Relaxed surfaces of Ti2Sn3O10 (Cmm2)

Miller indices refer to the conventional cell with roughly a = 6.7 Å, b = 6.7 Å, c = 15.7 Å. A slab's termination, or an adsorbate's site, needn't be the most stable one. Unless it was free, the lattice is the bulk crystal's, which may come from another functional.

A (110) slab (60 O, 18 Sn and 12 Ti atoms), relaxed in r2SCAN with the first 40 atoms held:
90
Lattice="4.694 0 0 0 15.5515 0 0 0 28.3212" pbc="T T F"
O 3.254 3.181 11.542
O 3.241 9.312 11.53
O 3.295 0.02 11.583
O 3.277 6.378 11.565
O 3.295 12.495 11.583
O 0.928 7.763 12.044
O 0.89 1.527 12.081
O 0.891 4.811 12.081
O 0.892 10.998 12.08
O 0.872 14.037 12.1
Ti 4.687 0 12.977
Sn 4.687 3.169 12.977
Ti 4.687 6.34 12.977
Sn 4.687 9.369 12.977
Ti 4.687 12.532 12.977
O 3.79 1.527 13.874
O 3.789 4.811 13.874
O 3.752 7.763 13.911
O 3.788 10.998 13.875
O 3.808 14.037 13.855
O 1.386 0.02 14.372
O 1.426 3.181 14.413
O 1.403 6.378 14.39
O 1.439 9.312 14.425
O 1.385 12.495 14.372
Sn 2.337 1.58 15.324
Sn 2.337 4.79 15.324
Ti 2.337 7.793 15.324
Sn 2.337 10.928 15.324
Sn 2.337 14.031 15.324
O 3.247 3.181 16.236
O 3.235 9.312 16.224
O 3.288 0.02 16.277
O 3.27 6.378 16.259
O 3.288 12.495 16.277
O 0.921 7.763 16.738
O 0.884 1.527 16.775
O 0.884 4.811 16.775
O 0.885 10.998 16.774
O 0.865 14.037 16.794
O 0.598 1.487 7.328
O 0.634 4.791 7.333
O 0.528 7.768 7.293
O 0.603 11.05 7.345
O 0.729 14.045 7.359
Sn 4.671 3.146 8.311
Ti 0.162 6.276 8.271
Sn 4.675 9.394 8.34
Ti 0.158 12.552 8.274
Ti 0.156 15.537 8.273
O 3.672 14.043 9.049
O 3.613 1.555 9.091
O 3.616 4.768 9.083
O 3.616 10.976 9.105
O 3.583 7.805 9.172
O 1.339 0.02 9.704
O 1.357 6.359 9.688
O 1.339 12.506 9.705
O 1.339 3.177 9.781
O 1.366 9.32 9.787
Sn 2.336 1.594 10.639
Sn 2.332 4.783 10.634
Ti 2.399 7.817 10.624
Sn 2.329 10.922 10.64
Sn 2.388 14.035 10.613
Sn 4.669 3.156 17.669
Ti 0.067 6.306 17.683
Sn 4.687 9.375 17.663
Ti 4.672 12.533 17.667
Ti 4.682 15.548 17.681
O 3.734 1.521 18.546
O 3.734 4.789 18.518
O 3.731 11.009 18.525
O 3.754 14.043 18.543
O 3.73 7.774 18.603
O 1.258 6.301 19.143
O 1.245 12.511 19.129
O 1.254 0.038 19.153
O 1.285 3.16 19.198
O 1.283 9.358 19.214
Sn 2.383 4.766 20.003
Ti 2.538 7.839 20.024
Sn 2.357 10.923 19.993
Sn 2.358 14.038 20.042
Sn 2.399 1.606 20.059
O 2.93 6.391 21.029
O 3.038 9.292 20.96
O 2.938 0.036 21.139
O 3.017 3.21 21.071
O 2.904 12.457 21.119
